Relaxed surfaces of ThHfO4 (P2/c)

Miller indices refer to the conventional cell with roughly a = 5.3 Å, b = 5.6 Å, c = 5.5 Å, beta = 97.0°. A slab's termination, or an adsorbate's site, needn't be the most stable one. Unless it was free, the lattice is the bulk crystal's, which may come from another functional.

A (11-1) slab (8 Hf, 32 O and 8 Th atoms), relaxed in r2SCAN:
48
Lattice="7.2245 0 0 -3.4705 6.8932 0 0 0 27.5489" pbc="T T F"
O 0.754 4.056 7.934
O 3.001 1.297 8.011
O 4.641 3.837 8.193
O 6.047 0.773 8.409
Th 0.984 1.728 8.809
Hf -0.814 4.83 8.949
Th 2.78 5.287 8.894
Hf 4.508 1.992 9.016
O -2.3 6.298 8.971
O 0.706 5.891 9.823
O -0.818 3.083 9.917
O 2.676 3.119 9.971
O 4.43 1.546 11.084
O 0.911 1.382 11.218
O 3.088 5.74 11.159
O -1.222 5.234 11.708
Hf 2.667 2.565 11.953
Th 0.944 6.21 12.08
Th -0.939 2.865 12.219
Hf -2.662 6.517 12.3
O 1.188 3.867 12.428
O 2.586 0.761 13.031
O 4.152 3.433 13.02
O 6.225 0.657 13.207
O -2.754 6.053 14.342
O -0.681 3.278 14.528
O 0.885 5.95 14.518
O 2.282 2.844 15.121
Hf 6.132 0.194 15.249
Th 4.409 3.846 15.33
Th 2.526 0.5 15.469
Hf 0.804 4.145 15.596
O 4.692 1.477 15.841
O 2.56 5.328 16.331
O 0.383 0.971 16.39
O -0.959 5.164 16.465
O 0.795 3.591 17.577
O 4.288 3.627 17.632
O 2.765 0.82 17.726
Hf -1.038 4.718 18.533
O 5.771 0.412 18.578
Hf 4.284 1.88 18.6
Th 0.691 1.424 18.655
Th 2.487 4.982 18.74
O -2.577 5.938 19.14
O -1.171 2.874 19.355
O 0.47 5.413 19.538
O 2.716 2.654 19.615

A (010) slab (4 Hf, 16 O and 4 Th atoms), relaxed in r2SCAN:
24
Lattice="5.32 0 0 -0.6072 5.4756 0 0 0 25.9837" pbc="T T F"
O 1.146 2.929 7.86
O 3.264 5.285 7.86
Th -0.152 1.369 8.739
Hf 2.205 4.107 9.025
O 3.625 2.761 9.783
O 0.784 5.453 9.783
O 3.909 0.024 10.551
O 1.108 2.713 10.551
Hf 2.508 1.369 11.255
Th -0.455 4.107 11.681
O 1.246 0.489 12.53
O 3.77 2.248 12.53
O 0.942 3.227 13.453
O 3.467 4.986 13.453
Th -0.152 1.369 14.303
Hf 2.205 4.107 14.728
O 3.605 2.762 15.433
O 0.804 5.451 15.433
O 3.929 0.023 16.2
O 1.088 2.715 16.2
Hf 2.508 1.369 16.959
Th -0.455 4.107 17.245
O 1.449 0.191 18.124
O 3.567 2.547 18.124

A (111) slab (8 Hf, 32 O and 8 Th atoms), relaxed in r2SCAN:
48
Lattice="7.7175 0 0 3.6316 6.9584 0 0 0 27.2119" pbc="T T F"
O 8.025 1.982 7.916
O 6.157 4.528 8.367
O 2.847 5.071 8.374
O 4.628 1.841 8.534
Th 8.281 3.907 8.948
Th 6.762 0.56 9.006
Hf 4.392 3.9 8.959
Hf 3.053 0.758 9.44
O 8.156 6.29 9.665
O 4.857 6.938 9.748
O 2.556 2.684 9.822
O 6.958 2.557 10.321
O 4.463 4.324 10.903
O 10.235 6.907 11.3
O 3.252 0.648 11.465
O 8.741 4.258 11.494
Hf 8.44 6.234 11.875
Th 4.68 6.367 12.055
Th 2.984 3.011 12.176
Hf 7.015 3.066 12.254
O 8.561 1.734 12.719
O 6.637 5.077 12.678
O 5.205 2.374 12.794
O 3.233 5.042 13.354
O 8.5 6.673 13.858
O 2.895 2.382 14.418
O 7.257 3.023 14.493
O 5.095 6.638 14.534
Hf 1.085 1.69 14.958
Th 5.117 1.745 15.036
Th 7.052 5.347 15.156
Hf 3.292 5.481 15.337
O 7.077 0.498 15.718
O 4.848 4.109 15.747
O 9.215 4.808 15.912
O 3.638 0.432 16.309
O 8.86 2.199 16.891
O 5.544 2.073 17.39
O 6.875 4.776 17.464
O 3.576 5.425 17.547
Hf 5.047 3.998 17.772
Th 9.056 4.197 18.206
Th 7.537 0.849 18.264
Hf 3.709 0.856 18.253
O 3.473 2.915 18.678
O 1.944 0.229 18.845
O 8.885 6.644 18.838
O 7.793 2.775 19.296

A (11-1) slab (12 Hf, 48 O and 12 Th atoms), relaxed in r2SCAN with the first 24 atoms held:
72
Lattice="7.2245 0 0 -3.4705 6.8932 0 0 0 34.0897" pbc="T T F"
O -2.77 6.036 14.351
O -0.678 3.328 14.511
O 0.893 5.928 14.501
Hf 6.144 0.188 15.219
O 2.271 2.867 15.151
Th 4.409 3.821 15.354
Th 2.532 0.53 15.466
Hf 0.797 4.164 15.601
O 4.67 1.485 15.668
O 0.394 1.024 16.308
O 2.578 5.317 16.318
O -0.984 5.209 16.469
O 0.701 3.678 17.621
O 2.793 0.969 17.782
O 4.363 3.569 17.772
O 5.742 0.508 18.422
Hf -1.08 4.723 18.489
Th 0.655 1.463 18.624
Th 2.532 5.065 18.736
Hf 4.267 1.805 18.871
O -2.555 6.02 18.938
O -1.176 2.959 19.588
O 0.394 5.558 19.578
O 2.486 2.85 19.739
O 0.755 4.047 7.928
O 3.004 1.29 8.009
O 4.644 3.828 8.188
O 6.05 0.766 8.409
Th 0.987 1.72 8.81
Hf -0.81 4.822 8.941
Th 2.785 5.279 8.892
Hf 4.51 1.986 9.014
O -2.298 6.289 8.96
O 0.706 5.883 9.818
O -0.817 3.079 9.916
O 2.681 3.115 9.967
O 4.427 1.542 11.085
O 0.92 1.372 11.213
O 3.09 5.733 11.156
O -1.221 5.231 11.71
Hf 2.666 2.561 11.95
Th 0.944 6.202 12.074
Th -0.945 2.868 12.219
Hf -2.664 6.511 12.306
O 1.187 3.86 12.412
O 2.576 0.763 13.046
O 4.143 3.425 13.038
O 6.238 0.656 13.187
O 4.174 1.338 20.903
O 0.611 1.231 21.044
O 2.798 5.462 21.051
O -1.471 5.026 21.678
Hf 2.38 2.375 21.784
Th 0.662 6.018 21.871
Th -1.228 2.684 22.016
Hf -2.949 6.325 22.14
O 0.937 3.655 22.38
O 2.267 0.621 22.876
O 3.851 3.154 22.934
O 5.984 0.451 23.005
O 4.26 5.772 24.122
O 0.534 5.808 24.173
O -0.99 3.003 24.271
Hf 5.902 0.007 25.075
O 2.015 2.597 25.129
Hf 0.527 4.064 25.148
Th 4.156 3.607 25.198
Th 2.2 0.273 25.28
O 4.362 1.227 25.681
O 2.297 5.059 25.902
O 0.183 0.703 26.081
O -1.039 4.84 26.162
